Relaxed structures from a DFT study of interstitial C near the interface of SiO2 on the polar faces of 4H-SiC

They can include metastable forms and reference structures, such as a clean host or a free molecule. Learned potentials proposed many of the starting structures, and made any amorphous part.

A periodic cell (C92H8O63Si120), relaxed in r2SCAN:
283
Lattice="11.0972 0 0 -0.4268 11.089 0 -0.8096 0.6209 25.9901" pbc="T T T"
C 4.051 4.639 0.495
C 3.165 7.623 0.615
C 7.957 1.036 0.73
C 4.913 1.646 0.663
C 0.968 5.298 0.721
C 6.154 6.861 0.687
C 8.272 9.021 0.698
C 10.849 0.107 0.758
C 1.881 2.382 0.755
C 10.012 3.047 0.778
C 7.03 3.887 0.763
C 9.179 6.062 0.807
C 0.181 8.285 0.793
C 5.3 9.818 0.771
C 2.314 10.556 0.752
Si 3.615 2.906 1.239
Si 2.749 5.854 1.163
Si 6.592 2.174 1.338
Si 5.735 5.128 1.279
Si 7.851 7.316 1.343
Si 4.875 8.085 1.318
Si 1.893 8.815 1.334
Si 7.032 10.317 1.261
Si 1.457 0.659 1.371
Si 0.602 3.576 1.377
Si 8.735 4.313 1.38
Si -0.228 6.582 1.425
Si 9.981 9.495 1.369
Si 4.029 11.042 1.356
Si 9.631 1.361 1.488
C 2.754 5.842 3.116
C 6.6 2.15 3.225
C 3.621 2.902 3.16
C 5.733 5.109 3.182
C 7.88 7.315 3.225
C 4.883 8.07 3.203
C 1.909 8.803 3.221
C 10.005 9.518 3.249
C 7.039 10.309 3.181
C 4.039 11.035 3.233
C 1.473 0.667 3.251
C 9.607 1.386 3.322
C 0.622 3.608 3.254
C 8.74 4.353 3.253
C -0.217 6.569 3.278
Si 6.178 0.428 3.849
Si 3.189 1.178 3.847
Si 5.315 3.386 3.832
Si 2.343 4.127 3.815
Si 7.444 5.591 3.844
Si 4.454 6.339 3.811
Si 1.502 7.07 3.84
Si 6.598 8.569 3.825
Si 0.216 1.894 3.911
Si 8.305 2.631 3.881
Si 10.45 4.842 3.883
Si 9.588 7.801 3.878
Si 3.613 9.305 3.853
Si 0.625 10.025 3.869
Si 8.733 10.749 3.888
C 6.185 0.418 5.741
C 3.196 1.173 5.747
C 5.326 3.38 5.733
C 2.352 4.125 5.724
C 7.456 5.593 5.737
C 4.466 6.34 5.716
C 1.505 7.071 5.736
C 6.605 8.564 5.725
C 3.621 9.302 5.746
C 0.213 1.898 5.785
C 8.312 2.632 5.762
C 10.455 4.848 5.762
C 9.599 7.806 5.761
C 0.634 10.029 5.762
C 8.739 10.755 5.768
Si 1.494 0.669 6.392
Si 9.594 1.395 6.381
Si 6.603 2.139 6.368
Si 3.624 2.894 6.374
Si 0.652 3.628 6.376
Si 8.742 4.36 6.369
Si 5.744 5.109 6.351
Si 2.775 5.842 6.371
Si -0.202 6.576 6.364
Si 7.881 7.325 6.354
Si 4.9 8.065 6.355
Si 1.921 8.797 6.374
Si 10.025 9.531 6.389
Si 7.032 10.279 6.383
Si 4.052 11.027 6.373
C 8.754 4.358 8.249
C 5.749 5.111 8.235
C -0.191 6.579 8.241
C 7.886 7.331 8.23
C 4.91 8.063 8.248
C 1.497 0.673 8.279
C 9.599 1.393 8.255
C 6.608 2.133 8.25
C 3.631 2.891 8.271
C 0.663 3.628 8.256
C 2.777 5.84 8.269
C 1.927 8.797 8.263
C 10.032 9.536 8.273
C 7.039 10.285 8.273
C 4.058 11.027 8.267
Si 7.018 3.863 8.839
Si 9.187 6.114 8.829
Si 7.899 0.923 8.915
Si 4.909 1.665 8.915
Si 1.931 2.402 8.92
Si 10.062 3.105 8.858
Si 4.057 4.611 8.908
Si 1.072 5.343 8.913
Si 6.189 6.83 8.876
Si 3.212 7.564 8.894
Si 0.218 8.299 8.889
Si 8.318 9.047 8.893
Si 5.335 9.787 8.896
Si 2.353 10.527 8.89
Si -0.643 11.267 8.905
C 10.08 3.091 10.723
C 7.018 3.859 10.695
C 9.196 6.12 10.682
C 7.91 0.931 10.832
C 4.916 1.678 10.832
C 1.936 2.407 10.829
C 4.068 4.615 10.815
C 1.076 5.333 10.831
C 6.199 6.829 10.772
C 3.223 7.563 10.793
C 0.218 8.292 10.779
C 8.319 9.045 10.786
C 5.342 9.79 10.793
C 2.36 10.53 10.769
C -0.64 11.272 10.799
Si 8.766 4.355 11.12
Si 1.504 0.67 11.403
Si 5.798 5.099 11.398
Si 2.792 5.842 11.445
Si -0.223 6.56 11.413
Si 7.913 7.3 11.387
Si 4.936 8.06 11.421
Si 1.929 8.799 11.368
Si 10.034 9.538 11.388
Si 7.049 10.284 11.431
Si 4.063 11.032 11.405
Si 9.625 1.424 11.48
Si 6.637 2.177 11.454
Si 3.63 2.911 11.491
Si 0.631 3.604 11.487
C 8.779 4.34 12.846
C 1.93 8.799 13.233
C 1.524 0.647 13.257
C 5.84 5.1 13.288
C 2.814 5.855 13.346
C -0.237 6.537 13.332
C 7.931 7.27 13.284
C 10.035 9.544 13.255
C 7.051 10.284 13.32
C 4.08 11.045 13.288
C 6.652 2.198 13.4
C 4.95 8.068 13.361
C 9.636 1.443 13.478
C 3.611 2.934 13.453
C 0.595 3.585 13.459
Si 7.669 5.439 13.815
Si 3.631 9.316 13.807
Si 0.643 10.015 13.827
Si 6.207 0.444 13.948
Si 3.203 1.158 13.93
Si 8.4 2.877 13.907
Si 10.238 4.78 13.883
Si 4.563 6.319 13.928
Si 1.489 7.084 13.89
Si 9.623 7.809 13.868
Si 6.687 8.531 13.943
Si 8.758 10.771 13.945
Si 5.365 3.432 13.983
Si 0.307 1.792 14.117
Si 2.266 4.197 14.053
C 8.746 4.412 15.171
H 1.431 7.218 15.345
O 9.526 7.935 15.501
O 3.457 9.18 15.474
O 0.666 10.011 15.483
O 6.045 0.407 15.563
O 3.083 1.009 15.552
O 5.464 3.668 15.621
O 4.731 6.205 15.569
O 6.967 8.55 15.583
O 8.731 10.493 15.573
O 0.604 1.4 15.712
O 1.982 4.524 15.663
Si 8.458 8.989 16.14
H 8.721 4.451 16.257
Si 1.445 11.261 16.305
C 2.641 9.556 16.408
Si 5.116 4.957 16.547
Si 6.163 0.693 17.14
H 10.499 1.591 17.106
Si 2.289 5.068 17.162
O 7.441 1.657 17.345
O 2.147 6.676 17.352
O 3.813 4.625 17.452
O 4.851 1.46 17.725
O 6.207 5.316 17.682
Si 2.634 8.17 17.72
O 8.659 8.947 17.717
O 5.865 10.316 17.849
O 1.265 11.311 17.938
O 10.034 1.529 17.959
O 4.23 8.14 18.04
O 1.399 4.382 18.32
Si 8.612 2.111 18.373
O 8.662 3.748 18.488
O 8.864 6.492 18.73
Si 5.407 9.028 18.725
O 1.699 8.809 18.871
O 6.655 8.047 19.048
Si 8.28 7.993 18.962
Si 4.538 2.184 19.144
O 2.973 2.536 19.326
Si 5.844 5.023 19.277
Si 1.316 10.353 19.263
O 5.452 3.466 19.397
Si 8.663 5.048 19.466
Si 1.831 3.606 19.685
O 8.177 1.441 19.791
H 4.803 5.903 19.796
O -0.152 10.368 19.901
O 4.771 9.557 20.102
O 7.199 5.184 20.152
O 4.983 1.132 20.275
O 0.504 2.896 20.282
O 8.935 8.639 20.282
O 2.418 10.763 20.4
O 9.803 4.837 20.587
Si 4.003 10.799 20.776
O 2.368 4.64 20.852
Si 9.901 9.749 20.953
Si 8.568 1.219 21.335
Si -0.55 3.59 21.313
O 8.998 10.951 21.537
O 1.021 6.72 21.74
O 9.461 2.503 21.77
O -0.35 9.013 22.121
O 7.224 1.101 22.238
Si 1.615 5.264 22.156
O 4.471 10.737 22.316
O 0.368 4.247 22.502
Si 0.155 7.634 22.761
Si 5.591 11.58 23.133
O 9.944 6.764 23.196
O 2.515 5.535 23.478
O 5.212 1.588 23.955
O 1.12 7.925 24.038
O 8.821 4.447 24.099
O 4.048 3.706 24.213
O 9.776 2.024 24.317
O 5.066 5.986 24.3
O 3.923 8.175 24.258
O 6.667 8.247 24.269
O 2.383 10.114 24.329
O 6.187 10.665 24.306
O -0.005 11.219 24.327
O 2.592 1.588 24.374
O 8.719 10.354 24.35
Si 9.58 5.859 24.473
Si 3.651 5.191 24.59
Si 4.026 2.229 24.789
Si 5.312 7.51 24.809
Si 2.428 8.558 24.755
Si 7.318 9.662 24.836
Si 1.491 11.312 24.901
Si 9.633 11.616 24.886
Si 8.803 3.11 25.043
O 7.459 2.125 25.325
O -0.098 5.659 25.281
O 8.541 6.757 25.348
H 0.994 3.016 25.65
H 6.255 4.494 25.658
H -0.647 8.86 25.688
H 4.457 10.452 25.669

A periodic cell (C92H8O63Si120), relaxed in r2SCAN:
283
Lattice="11.0972 0 0 -0.4268 11.089 0 -0.8096 0.6209 25.9901" pbc="T T T"
C 4.054 4.644 0.495
C 4.921 1.645 0.649
C 3.166 7.632 0.618
C 7.956 1.047 0.728
C 0.968 5.308 0.72
C 6.154 6.87 0.69
C 8.272 9.032 0.697
C 10.846 0.117 0.759
C 1.88 2.39 0.752
C 10.009 3.058 0.779
C 7.028 3.897 0.766
C 9.18 6.073 0.805
C 0.179 8.296 0.794
C 5.298 9.825 0.776
C 2.312 10.567 0.751
Si 3.618 2.909 1.229
Si 2.75 5.861 1.161
Si 6.591 2.182 1.338
Si 5.733 5.137 1.282
Si 7.85 7.327 1.343
Si 4.873 8.093 1.323
Si 1.892 8.825 1.334
Si 7.029 10.328 1.261
Si 1.455 0.668 1.371
Si 0.601 3.586 1.375
Si 8.733 4.324 1.38
Si -0.229 6.592 1.425
Si 9.979 9.505 1.37
Si 4.027 11.05 1.356
Si 9.629 1.371 1.487
C 2.749 5.852 3.117
C 6.593 2.16 3.226
C 3.617 2.909 3.156
C 5.727 5.12 3.184
C 7.874 7.327 3.226
C 4.877 8.08 3.208
C 1.904 8.813 3.223
C 7.033 10.32 3.183
C 4.033 11.044 3.234
C 1.467 0.677 3.252
C 9.6 1.396 3.322
C 0.617 3.618 3.254
C 8.734 4.365 3.253
C -0.222 6.58 3.279
C 9.999 9.528 3.252
Si 3.183 1.188 3.848
Si 5.308 3.396 3.832
Si 2.338 4.136 3.813
Si 7.437 5.602 3.845
Si 4.447 6.349 3.814
Si 1.496 7.081 3.842
Si 6.591 8.579 3.827
Si 6.17 0.438 3.852
Si 0.209 1.904 3.911
Si 8.297 2.641 3.88
Si 10.444 4.853 3.882
Si 9.581 7.812 3.88
Si 3.606 9.315 3.856
Si 0.618 10.035 3.871
Si 8.725 10.759 3.89
C 6.172 0.428 5.745
C 5.315 3.391 5.734
C 2.344 4.136 5.725
C 7.444 5.606 5.738
C 4.455 6.353 5.72
C 1.495 7.084 5.739
C 6.592 8.575 5.728
C 3.186 1.183 5.751
C 0.202 1.907 5.786
C 8.299 2.642 5.762
C 10.444 4.86 5.762
C 9.587 7.817 5.763
C 3.609 9.314 5.752
C 0.624 10.04 5.766
C 8.726 10.765 5.771
Si 1.484 0.679 6.395
Si 9.581 1.406 6.379
Si 6.589 2.15 6.369
Si 3.614 2.905 6.377
Si 0.641 3.64 6.374
Si 8.73 4.372 6.366
Si 5.732 5.122 6.352
Si 2.764 5.855 6.374
Si -0.214 6.589 6.365
Si 7.867 7.337 6.356
Si 4.887 8.077 6.363
Si 1.91 8.809 6.382
Si 10.013 9.542 6.392
Si 7.017 10.288 6.388
Si 4.039 11.037 6.381
C 8.736 4.372 8.245
C 5.732 5.126 8.236
C -0.207 6.595 8.243
C 7.869 7.345 8.234
C 1.483 0.683 8.286
C 9.582 1.405 8.252
C 6.588 2.143 8.252
C 3.617 2.901 8.275
C 0.647 3.642 8.253
C 2.763 5.855 8.273
C 4.892 8.077 8.26
C 1.912 8.81 8.274
C 10.017 9.548 8.277
C 7.019 10.293 8.281
C 4.04 11.035 8.279
Si 10.043 3.12 8.848
Si 6.998 3.875 8.834
Si 9.17 6.128 8.827
Si 7.879 0.932 8.909
Si 4.889 1.67 8.926
Si 1.914 2.415 8.917
Si 4.04 4.624 8.91
Si 1.057 5.359 8.908
Si 6.171 6.845 8.884
Si 3.194 7.578 8.91
Si 0.203 8.314 8.899
Si 8.303 9.059 8.9
Si 5.314 9.798 8.917
Si 2.337 10.538 8.91
Si -0.66 11.279 8.904
C 10.055 3.108 10.71
C 6.993 3.87 10.687
C 9.174 6.135 10.678
C 7.883 0.938 10.82
C 4.889 1.675 10.848
C 1.914 2.425 10.823
C 4.047 4.629 10.817
C 1.057 5.355 10.821
C 6.177 6.846 10.782
C 3.201 7.579 10.817
C 0.202 8.309 10.791
C 8.306 9.06 10.796
C 5.315 9.8 10.824
C 2.336 10.541 10.8
C -0.662 11.288 10.797
Si 8.741 4.371 11.107
Si 1.478 0.691 11.406
Si 6.613 2.185 11.443
Si 5.779 5.112 11.395
Si -0.246 6.576 11.408
Si 7.893 7.315 11.391
Si 1.907 8.812 11.411
Si 10.023 9.557 11.401
Si 7.029 10.294 11.437
Si 9.59 1.438 11.452
Si 3.61 2.922 11.486
Si 0.608 3.631 11.457
Si 2.771 5.855 11.454
Si 4.91 8.071 11.458
Si 4.032 11.031 11.466
C 8.749 4.357 12.832
C 1.482 0.693 13.262
C 5.823 5.104 13.282
C -0.267 6.549 13.321
C 7.915 7.286 13.289
C 1.892 8.806 13.286
C 10.032 9.572 13.276
C 7.031 10.291 13.322
C 9.583 1.462 13.431
C 6.628 2.202 13.371
C 3.594 2.949 13.438
C 0.567 3.628 13.412
C 2.788 5.865 13.36
C 4.931 8.059 13.406
C 4.036 11.038 13.383
Si 7.646 5.454 13.81
Si 8.361 2.894 13.885
Si 10.205 4.803 13.865
Si 4.549 6.305 13.942
Si 1.446 7.084 13.908
Si 9.609 7.829 13.863
Si 0.641 10.06 13.879
Si 8.736 10.787 13.94
Si 6.195 0.456 13.959
Si 3.162 1.195 13.956
Si 0.221 1.874 14.004
Si 5.355 3.431 13.961
Si 2.249 4.196 14.036
Si 6.674 8.54 13.962
Si 3.588 9.276 13.966
C 8.725 4.417 15.159
H 1.354 7.165 15.365
O 9.539 7.956 15.495
O 0.773 10.206 15.527
O 6.178 0.471 15.567
O 2.904 1.192 15.58
O 5.507 3.638 15.594
O 4.72 6.158 15.585
O 6.982 8.572 15.599
O 8.745 10.52 15.572
O 0.379 1.612 15.668
O 1.976 4.437 15.656
C 3.366 9.199 15.911
Si 8.48 9.014 16.145
Si 1.549 0.561 16.234
H 8.703 4.45 16.245
Si 5.141 4.898 16.545
O 3.686 10.206 16.539
H 10.374 1.708 17.108
Si 2.336 4.974 17.145
Si 6.201 0.686 17.157
O 2.283 6.58 17.283
O 7.455 1.689 17.372
O 3.848 4.485 17.427
Si 2.912 8.065 17.396
O 4.9 1.474 17.737
O 6.225 5.275 17.678
O 8.735 8.956 17.713
O 1.27 11.429 17.823
O 5.997 10.315 17.865
O 10.03 1.526 17.994
O 4.415 8.008 18.015
O 1.437 4.331 18.321
O 1.886 8.912 18.324
Si 8.603 2.124 18.411
O 8.694 3.756 18.499
O 8.955 6.477 18.713
Si 5.517 8.992 18.691
Si 8.378 7.98 18.95
O 6.764 8.021 19.044
Si 1.436 10.308 19.016
Si 4.585 2.177 19.162
Si 5.879 5.018 19.285
O 3.015 2.511 19.368
O 5.488 3.463 19.451
Si 8.709 5.055 19.472
Si 1.863 3.577 19.705
O 0.002 10.171 19.732
O 8.167 1.454 19.819
H 4.831 5.9 19.787
O 7.241 5.212 20.142
O 4.872 9.508 20.067
O 2.515 10.663 20.194
O 5.037 1.103 20.273
O 0.53 2.875 20.299
O 9.032 8.609 20.275
O 9.833 4.824 20.605
Si 4.066 10.741 20.699
O 2.388 4.624 20.862
Si 10.043 9.724 20.863
Si 8.631 1.179 21.331
Si -0.527 3.572 21.329
O 9.18 10.977 21.41
O 1.043 6.703 21.74
O 9.479 2.489 21.787
O -0.249 9.029 22.086
O 7.303 0.966 22.244
Si 1.633 5.248 22.164
O 4.481 10.683 22.264
O 0.388 4.232 22.517
Si 0.189 7.639 22.752
Si 5.593 11.53 23.098
O 9.962 6.794 23.194
O 2.53 5.521 23.486
O 5.205 1.575 23.873
O 1.142 7.917 24.039
O 8.825 4.467 24.098
O 4.092 3.709 24.22
O 9.776 2.044 24.327
O 5.075 5.997 24.303
O 3.933 8.19 24.262
O 6.678 8.249 24.272
O 2.38 10.123 24.329
O 8.698 10.387 24.333
O 6.146 10.651 24.322
O -0.009 11.233 24.33
O 2.601 1.596 24.368
Si 9.588 5.882 24.466
Si 3.669 5.188 24.595
Si 4.051 2.219 24.762
Si 5.318 7.52 24.812
Si 2.437 8.567 24.758
Si 7.311 9.674 24.836
Si 1.49 11.324 24.899
Si 9.628 11.632 24.887
Si 8.797 3.13 25.043
O 7.448 2.144 25.32
O -0.094 5.669 25.28
O 8.551 6.775 25.347
H 0.99 3.023 25.647
H 6.251 4.504 25.662
H -0.649 8.871 25.688
H 4.454 10.457 25.674

A periodic cell (C92H8O63Si120), relaxed in r2SCAN:
283
Lattice="11.0972 0 0 -0.4268 11.089 0 -0.8096 0.6209 25.9901" pbc="T T T"
C 4.06 4.641 0.497
C 4.934 1.642 0.64
C 3.171 7.63 0.621
C 7.966 1.045 0.727
C 0.972 5.308 0.717
C 6.162 6.867 0.686
C 8.284 9.027 0.698
C 10.854 0.116 0.754
C 1.89 2.387 0.751
C 10.018 3.057 0.777
C 7.037 3.895 0.765
C 9.184 6.072 0.814
C 0.189 8.293 0.795
C 5.306 9.819 0.777
C 2.321 10.566 0.752
Si 3.629 2.904 1.229
Si 2.756 5.858 1.164
Si 6.602 2.18 1.338
Si 5.742 5.134 1.281
Si 7.857 7.324 1.349
Si 4.882 8.088 1.325
Si 1.9 8.823 1.338
Si 7.039 10.324 1.261
Si 1.463 0.667 1.372
Si 0.61 3.585 1.374
Si 8.742 4.322 1.384
Si -0.221 6.59 1.429
Si 9.99 9.503 1.371
Si 4.038 11.048 1.355
Si 9.638 1.369 1.486
C 2.761 5.847 3.118
C 6.606 2.155 3.225
C 3.63 2.903 3.155
C 5.739 5.115 3.183
C 7.885 7.322 3.229
C 4.889 8.074 3.208
C 1.917 8.809 3.224
C 7.046 10.315 3.182
C 4.046 11.04 3.233
C 1.48 0.673 3.251
C 9.614 1.391 3.321
C 0.63 3.614 3.253
C 8.747 4.359 3.255
C -0.21 6.575 3.281
C 10.012 9.524 3.251
Si 3.197 1.182 3.849
Si 5.322 3.391 3.833
Si 2.352 4.13 3.814
Si 7.449 5.596 3.847
Si 4.461 6.343 3.816
Si 1.509 7.075 3.845
Si 6.604 8.574 3.83
Si 6.184 0.432 3.852
Si 0.223 1.9 3.912
Si 8.311 2.636 3.882
Si 10.457 4.848 3.885
Si 9.594 7.807 3.882
Si 3.62 9.31 3.858
Si 0.632 10.03 3.873
Si 8.74 10.754 3.89
C 6.19 0.42 5.745
C 5.332 3.384 5.734
C 2.361 4.13 5.726
C 7.46 5.596 5.739
C 4.473 6.344 5.722
C 1.513 7.076 5.741
C 6.609 8.567 5.73
C 3.203 1.177 5.751
C 0.22 1.901 5.786
C 8.317 2.635 5.761
C 10.462 4.853 5.765
C 9.604 7.809 5.764
C 3.628 9.306 5.752
C 0.643 10.033 5.766
C 8.745 10.757 5.771
Si 1.502 0.672 6.396
Si 9.6 1.398 6.379
Si 6.607 2.142 6.368
Si 3.632 2.898 6.379
Si 0.66 3.633 6.377
Si 8.748 4.363 6.369
Si 5.75 5.113 6.358
Si 2.783 5.848 6.38
Si -0.195 6.582 6.371
Si 7.885 7.327 6.358
Si 4.905 8.068 6.367
Si 1.929 8.8 6.385
Si 10.035 9.533 6.392
Si 7.037 10.28 6.388
Si 4.058 11.029 6.383
C 6.61 2.134 8.249
C 8.757 4.36 8.248
C 5.754 5.115 8.243
C -0.183 6.587 8.248
C 7.89 7.33 8.232
C 1.504 0.675 8.284
C 9.605 1.395 8.251
C 3.638 2.894 8.277
C 0.67 3.633 8.256
C 2.786 5.847 8.279
C 4.913 8.063 8.262
C 1.936 8.799 8.273
C 10.046 9.537 8.274
C 7.044 10.28 8.28
C 4.061 11.026 8.279
Si 10.067 3.11 8.85
Si 7.02 3.863 8.841
Si 9.194 6.116 8.83
Si 7.902 0.923 8.903
Si 4.911 1.663 8.924
Si 1.937 2.405 8.92
Si 4.061 4.616 8.92
Si 1.082 5.351 8.915
Si 6.193 6.833 8.894
Si 3.216 7.571 8.924
Si 0.234 8.305 8.911
Si 8.334 9.041 8.889
Si 5.335 9.783 8.914
Si 2.355 10.524 8.909
Si -0.637 11.268 8.904
C 10.083 3.096 10.712
C 7.019 3.853 10.698
C 9.203 6.118 10.68
C 7.911 0.924 10.813
C 4.914 1.668 10.845
C 1.939 2.413 10.826
C 4.071 4.62 10.829
C 1.087 5.346 10.827
C 6.201 6.831 10.795
C 3.226 7.573 10.831
C 0.244 8.3 10.806
C 8.348 9.03 10.772
C 5.341 9.782 10.816
C 2.351 10.527 10.791
C -0.638 11.274 10.797
Si 8.769 4.356 11.113
Si 1.501 0.678 11.407
Si 6.638 2.163 11.442
Si 5.803 5.097 11.41
Si -0.215 6.568 11.415
Si 7.923 7.295 11.391
Si 10.057 9.539 11.403
Si 7.075 10.26 11.385
Si 4.045 11.013 11.433
Si 9.619 1.425 11.45
Si 3.632 2.913 11.494
Si 0.636 3.625 11.459
Si 2.797 5.854 11.473
Si 4.929 8.058 11.485
Si 1.95 8.81 11.469
C 8.778 4.338 12.839
C 7.108 10.234 13.241
C 1.497 0.685 13.264
C 5.852 5.071 13.303
C -0.232 6.542 13.32
C 7.955 7.261 13.292
C 1.972 8.824 13.35
C 10.069 9.555 13.278
C 4.014 11.063 13.303
C 9.616 1.448 13.435
C 6.667 2.17 13.417
C 0.595 3.627 13.412
C 2.817 5.869 13.382
C 4.971 8.035 13.42
C 3.606 2.947 13.459
Si 6.242 0.367 13.792
Si 7.676 5.434 13.816
Si 3.174 1.184 13.928
Si 8.405 2.88 13.896
Si 10.239 4.802 13.862
Si 1.48 7.105 13.939
Si 9.644 7.815 13.867
Si 6.703 8.507 13.939
Si 0.683 10.04 13.899
Si 8.777 10.764 13.922
Si 0.254 1.876 13.997
Si 5.372 3.4 13.982
Si 4.583 6.29 13.968
Si 2.267 4.212 14.051
Si 3.738 9.267 14.217
C 8.766 4.407 15.165
C 5.085 10.486 15.202
H 1.278 7.093 15.385
O 9.559 7.954 15.506
O 0.693 10.227 15.549
O 2.976 1.051 15.571
O 5.512 3.556 15.626
O 4.773 6.082 15.611
O 6.994 8.566 15.584
O 8.721 10.511 15.563
O 0.449 1.667 15.667
O 1.98 4.475 15.671
O 3.183 8.693 15.711
Si 8.484 8.998 16.139
Si 1.562 0.556 16.226
H 8.752 4.451 16.25
O 4.826 10.906 16.374
Si 5.133 4.815 16.575
H 10.34 1.736 17.029
Si 2.358 5.042 17.15
Si 3.04 8.162 17.221
O 7.332 1.608 17.272
O 2.439 6.649 17.284
O 3.824 4.425 17.446
Si 6.065 0.656 17.568
O 8.632 8.929 17.723
O 6.177 5.155 17.76
O 1.269 11.492 17.83
O 9.924 1.521 17.878
O 4.529 8.216 17.873
O 4.837 1.562 18.042
O 2.049 9.051 18.154
Si 8.509 2.107 18.324
O 1.424 4.441 18.332
O 6.097 10.433 18.384
O 8.569 3.73 18.471
O 8.855 6.436 18.668
Si 5.503 8.991 18.887
Si 8.331 7.944 18.968
Si 1.446 10.314 18.964
O 6.728 7.996 19.214
Si 5.777 5.042 19.367
Si 4.441 2.236 19.455
O 2.866 2.514 19.489
Si 8.6 5.032 19.454
O -0.001 10.055 19.623
O 8.08 1.448 19.742
Si 1.757 3.651 19.717
O 5.291 3.549 19.753
H 4.772 6.023 19.766
O 7.166 5.21 20.18
O 4.679 9.391 20.204
O 2.425 10.65 20.24
O 0.405 2.943 20.252
O 9.062 8.533 20.269
O 4.885 1.101 20.51
O 9.717 4.83 20.596
Si 10.051 9.693 20.799
Si 3.947 10.684 20.834
O 2.308 4.652 20.893
Si 8.579 1.144 21.252
Si -0.634 3.59 21.323
O 9.173 10.973 21.264
O 9.389 2.467 21.744
O 0.997 6.719 21.766
O -0.253 9.066 22.069
O 7.267 0.863 22.173
Si 1.556 5.257 22.199
O 4.432 10.594 22.378
O 0.289 4.246 22.511
Si 0.159 7.678 22.764
Si 5.578 11.501 23.108
O 9.928 6.839 23.211
O 2.468 5.497 23.518
O 5.219 1.596 23.837
O 1.121 7.945 24.046
O 8.823 4.475 24.096
O 4.086 3.713 24.211
O 9.775 2.047 24.314
O 5.05 6.002 24.289
O 3.921 8.188 24.262
O 6.662 8.265 24.26
O 2.38 10.125 24.334
O 8.707 10.385 24.323
O -0.002 11.246 24.325
O 2.616 1.592 24.361
O 6.167 10.683 24.355
Si 9.574 5.896 24.47
Si 3.649 5.187 24.596
Si 4.065 2.221 24.751
Si 5.31 7.521 24.807
Si 2.43 8.571 24.765
Si 7.32 9.675 24.839
Si 1.495 11.329 24.903
Si 9.632 11.636 24.881
Si 8.801 3.134 25.041
O 7.453 2.148 25.318
O -0.105 5.684 25.275
O 8.529 6.775 25.354
H 1 3.019 25.646
H 6.26 4.503 25.66
H -0.639 8.868 25.69
H 4.46 10.449 25.676
